Relaxed structures: R32 Ni3Se2(10-11) on R32 Ni3S2(10-11)

1 cell of Ni3Se2(10-11) on 1 of Ni3S2(10-11), with [1-10-1] along [1-10-1]; the film is strained by −3.9% and −4.1% in the plane and +4.2% along its normal. The learned potential PET-MAD placed the film on the substrate, for up to three pairs of terminations. DFT then relaxed up to 6 Å on each side of the interface, with the rest of the substrate held and the rest of the film rigid, and the same atoms of each slab alone.

The interface (18 Ni, 6 S and 6 Se atoms), relaxed in r2SCAN+rVV10:
30
Lattice="4.0214 0 0 0.039 4.0212 0 0 0 38.4" pbc="T T F"
S 1.015 1.051 7.564
Ni 3.016 0.219 7.697
Ni 1.098 3.072 8.556
S 3.122 3.098 9.587
Ni 0.121 1.109 9.654
Ni 3.055 0.044 11.586
S 1.067 1.042 11.631
Ni 1.094 3.034 12.61
Ni 0.043 1.052 13.629
S 3.091 3.055 13.602
Ni 2.986 0.008 15.597
S 0.996 1.007 15.636
Ni 1.039 2.998 16.642
Ni 3.963 1.008 17.64
S 3.039 3.021 17.655
Se 1.079 1.015 19.695
Ni 3.078 2.136 19.733
Ni 1.06 3.066 20.839
Ni 0.082 1.077 21.906
Se 3.033 3.096 21.986
Se 1.12 0.97 24.021
Ni 3.134 2.062 24.112
Ni 1.116 3.021 25.183
Ni 0.135 1.028 26.266
Se 3.079 3.053 26.332
Se 1.167 0.891 28.387
Ni 3.158 2.062 28.43
Ni 1.156 2.921 29.578
Ni 0.019 0.882 30.425
Se 3.114 2.901 30.848

The slab of R32 Ni3S2(10-11) alone (9 Ni and 6 S atoms), relaxed in r2SCAN+rVV10:
15
Lattice="4.0214 0 0 0.039 4.0212 0 0 0 24" pbc="T T F"
S 1.015 1.051 6.955
Ni 3.016 0.219 7.088
Ni 1.098 3.072 7.947
Ni 0.121 1.109 9.045
S 3.122 3.098 8.978
Ni 3.055 0.044 10.977
S 1.067 1.042 11.022
Ni 1.094 3.034 12.001
Ni 0.045 1.05 13.03
S 3.093 3.052 12.984
S 1.006 1.028 15.038
Ni 3.018 4.012 14.968
Ni 1.049 3.048 16.059
Ni 3.894 1.101 16.927
S 3.064 3.115 17.063

The strained slab of R32 Ni3Se2(10-11) alone (9 Ni and 6 Se atoms), relaxed in r2SCAN+rVV10:
15
Lattice="4.0214 0 0 0.039 4.0212 0 0 0 25.6" pbc="T T F"
Se 0.946 1.054 7.185
Ni 2.963 2.032 7.533
Ni 0.988 3.105 8.42
Ni 0.084 1.099 9.533
Se 2.978 3.136 9.603
Se 1.097 0.99 11.651
Ni 3.114 2.086 11.714
Ni 1.095 3.039 12.802
Ni 0.113 1.046 13.885
Se 3.057 3.072 13.951
Se 1.146 0.91 16.007
Ni 3.137 2.08 16.049
Ni 1.135 2.94 17.198
Ni 4.019 0.9 18.045
Se 3.093 2.92 18.467
